Relaxed crystal structures

LiYSi (P-62m), no spin, relaxed in r2SCAN:
{"group": "P-62m", "cell": {"a": 7.047, "c": 4.221}, "sites": [["Y", "3g", 0.5755, 0, 0.5], ["Li", "3f", 0.232, 0, 0], ["Si", "2c", "1/3", "2/3", 0], ["Si", "1b", 0, 0, 0.5]]}

LiLuSn (F-43m), relaxed in r2SCAN:
{"group": "F-43m", "cell": {"a": 6.886}, "sites": [["Li", "4b", 0.5, 0.5, 0.5], ["Sn", "4c", 0.25, 0.25, 0.25], ["Lu", "4a", 0, 0, 0]]}

LiLuSn (F-43m), no spin, relaxed in r2SCAN:
{"group": "F-43m", "cell": {"a": 6.451}, "sites": [["Sn", "4b", 0.5, 0.5, 0.5], ["Li", "4c", 0.25, 0.25, 0.25], ["Lu", "4a", 0, 0, 0]]}

LiLuSn (P63mc), relaxed in r2SCAN:
{"group": "P6_3mc", "cell": {"a": 4.627, "c": 7.057}, "sites": [["Lu", "2a", 0, 0, 0.235], ["Li", "2b", "1/3", "2/3", 0.4605], ["Sn", "2b", "1/3", "2/3", -0.0033]]}

LiScSn (P63/mmc), no spin, relaxed in r2SCAN:
{"group": "P6_3/mmc", "cell": {"a": 4.573, "c": 6.672}, "sites": [["Li", "2c", "1/3", "2/3", 0.25], ["Sc", "2a", 0, 0, 0], ["Sn", "2d", "1/3", "2/3", 0.75]]}
